Relaxed structures: Ti3SiC2 on GaP(001)

The contact is strained to fit the semiconductor's face, in one or more orientations, and the learned potential PET-MAD chose the terminations. DFT then relaxed each cell, with the semiconductor's middle held.

A periodic cell with two interfaces (C36Ga40P45Si9Ti54), relaxed in r2SCAN:
184
Lattice="3.8537 3.8537 0 -11.5612 7.7075 0 -4.3331 0.477 39.1215" pbc="T T T"
P 0 1.927 0.681
P -7.708 5.781 0.681
P -3.854 5.781 0.681
P 0 5.781 0.681
P -7.708 9.634 0.681
Ga -1.927 1.927 2.044
Ga -5.781 5.781 2.044
Ga -1.927 5.781 2.044
Ga -9.634 9.634 2.044
Ga -5.781 9.634 2.044
P -5.781 3.854 3.406
P -1.927 3.854 3.406
P 1.927 3.854 3.406
P -9.634 7.707 3.406
P -5.781 7.707 3.406
Ga -3.854 3.854 4.769
Ga 0 3.854 4.769
Ga -11.561 7.707 4.769
Ga -7.707 7.707 4.769
Ga -3.854 7.707 4.769
P 0.017 1.925 6.131
P -7.711 5.787 6.129
P -3.864 5.78 6.13
P 0.001 5.779 6.13
P -7.721 9.635 6.144
Ga -1.913 1.919 7.473
Ga -5.789 5.794 7.5
Ga -1.936 5.776 7.483
Ga -9.64 9.638 7.536
Ga -5.782 9.641 7.487
P -1.92 3.834 8.829
P -5.807 3.852 8.837
P 1.92 3.888 8.884
P -9.649 7.686 8.881
P -5.758 7.731 8.863
Ga -3.861 3.837 10.142
Ga -0.024 3.893 10.227
Ga -7.693 7.702 10.188
Ga -11.579 7.719 10.265
Ga -3.843 7.7 10.265
P 0.133 1.984 11.594
P -3.873 5.686 11.563
P -7.423 5.828 11.596
P -0.328 5.845 11.588
P -7.876 9.582 11.607
Ti -2.405 6.351 13.444
Ti -1.142 1.301 13.543
Ti -3.31 3.382 13.463
Ti -0.221 4.225 13.478
Ti -5.453 5.598 13.474
Ti -10.581 6.791 13.498
Ti -7.536 7.676 13.453
Ti -4.531 8.557 13.536
Ti -9.696 9.831 13.466
C -4.981 3.846 14.482
C -1.974 4.681 14.484
C -9.256 8.118 14.482
C -6.272 8.976 14.543
C -8.402 11.115 14.537
C -2.868 1.691 14.576
C 0.136 2.529 14.61
C -7.159 5.972 14.616
C -4.129 6.818 14.552
Ti -4.567 2.118 15.837
Ti -6.7 4.255 15.842
Ti -3.705 5.118 15.831
Ti -5.849 7.256 15.849
Ti -7.991 9.394 15.844
Ti -1.57 2.978 15.852
Ti 1.429 3.828 15.853
Ti -8.843 6.406 15.854
Ti -10.98 8.543 15.854
C -1.136 1.263 17.128
C -3.279 3.408 17.108
C -0.285 4.264 17.119
C -8.415 4.688 17.124
C -5.414 5.543 17.113
C -2.422 6.402 17.106
C -10.554 6.833 17.121
C -7.56 7.69 17.116
C -9.699 9.825 17.119
Ti -2.856 1.694 18.214
Ti 0.147 2.551 18.221
Ti -4.993 3.832 18.208
Ti -1.999 4.689 18.21
Ti -7.131 5.975 18.218
Ti -4.134 6.827 18.211
Ti -12.271 7.254 18.217
Ti -9.273 8.113 18.22
Ti -6.277 8.971 18.216
Si -4.583 2.117 20.241
Si -1.595 2.964 20.243
Si -6.726 4.235 20.243
Si -3.718 5.096 20.244
Si -8.863 6.395 20.245
Si -5.875 7.237 20.245
Si -11.005 8.51 20.247
Si -7.987 9.377 20.247
Si -10.151 11.524 20.244
Ti -2.855 1.691 22.271
Ti -4.992 3.83 22.273
Ti -1.996 4.689 22.269
Ti -7.135 5.974 22.278
Ti -4.134 6.831 22.27
Ti -12.269 7.252 22.274
Ti -9.273 8.109 22.278
Ti -6.277 8.968 22.28
Ti -11.413 10.255 22.267
C -3.276 3.407 23.368
C -0.283 4.263 23.37
C -8.418 4.693 23.375
C -5.42 5.546 23.364
C -2.419 6.401 23.373
C -10.555 6.829 23.379
C -7.559 7.686 23.382
C -12.7 8.971 23.36
C -9.699 9.822 23.369
Ti -4.567 2.115 24.644
Ti -1.565 2.98 24.634
Ti -6.706 4.258 24.639
Ti -3.702 5.118 24.634
Ti -5.853 7.261 24.646
Ti -10.984 8.537 24.636
Ti -7.989 9.394 24.649
Ti -10.134 11.536 24.634
Ti -8.844 6.401 24.658
C -4.986 3.834 25.946
C -7.143 5.978 25.936
C -4.136 6.802 25.872
C -12.27 7.238 25.91
C -11.434 10.243 25.88
C -2.847 1.704 25.95
C -1.991 4.704 26.006
C -9.28 8.132 26.003
C -6.261 8.979 26.004
Ti -12.662 8.963 26.945
Ti -6.286 2.572 27.036
Ti -3.316 3.378 26.991
Ti -0.279 4.264 27.022
Ti -8.364 4.653 27.015
Ti -5.404 5.576 26.951
Ti -10.578 6.796 27.024
Ti -7.61 7.702 27.042
Ti -9.734 9.886 27.006
P -4.386 2.233 28.88
P -8.287 6.241 28.922
P -4.287 6.545 28.89
P -8.126 9.792 28.898
P -11.995 10.245 28.894
Ga -2.4 2.391 30.228
Ga -6.27 6.27 30.217
Ga -6.267 2.42 30.297
Ga -10.134 6.254 30.342
Ga -10.082 10.093 30.255
P -2.426 4.32 31.611
P -6.238 4.356 31.621
P -13.945 8.179 31.604
P -6.263 8.161 31.645
P -10.136 8.196 31.652
Ga -8.176 4.329 32.985
Ga -4.329 4.334 32.997
Ga -0.479 4.326 32.966
Ga -12.052 8.191 33.004
Ga -8.193 8.18 32.996
P -4.333 2.404 34.353
P -12.041 6.258 34.353
P -8.187 6.258 34.353
P -4.333 6.258 34.353
P -12.041 10.111 34.353
Ga -6.26 2.404 35.715
Ga -2.406 2.404 35.715
Ga -10.114 6.258 35.715
Ga -6.26 6.258 35.715
Ga -10.114 10.111 35.715
P -6.26 4.331 37.078
P -2.406 4.331 37.078
P -13.967 8.184 37.078
P -10.114 8.184 37.078
P -6.26 8.184 37.078
Ga -8.187 4.331 38.44
Ga -4.333 4.331 38.44
Ga -0.479 4.331 38.44
Ga -12.041 8.184 38.44
Ga -8.187 8.184 38.44
